Relaxed crystal structures

Hf8Zr8CN15 (R3m), no spin, relaxed in r2SCAN:
{"group": "R3m", "cell": {"a": 6.446, "c": 31.728}, "sites": [["Hf", "3a", 0, 0, 0], ["Hf", "3a", 0, 0, 0.4997], ["Hf", "9b", 0.5001, 0.4999, -0.0006], ["Hf", "9b", 0.5016, 0.4984, 0.4996], ["Zr", "3a", 0, 0, 0.2499], ["Zr", "3a", 0, 0, 0.7499], ["Zr", "9b", 0.4997, 0.5003, 0.2502], ["Zr", "9b", 0.4986, 0.5014, 0.75], ["C", "3a", 0, 0, 0.1259], ["N", "3a", 0, 0, 0.6267], ["N", "9b", 0.5, 0.5, 0.1266], ["N", "9b", 0.4997, 0.5003, 0.6267], ["N", "3a", 0, 0, 0.3725], ["N", "3a", 0, 0, 0.8737], ["N", "9b", 0.4993, 0.5007, 0.3728], ["N", "9b", 0.5012, 0.4988, 0.8734]]}

HfZrN2 (R-3m), relaxed in revTPSS:
{"group": "R-3m", "cell": {"a": 3.214, "c": 15.818}, "sites": [["Hf", "3a", 0, 0, 0], ["Zr", "3b", 0, 0, 0.5], ["N", "6c", 0, 0, 0.2532]]}
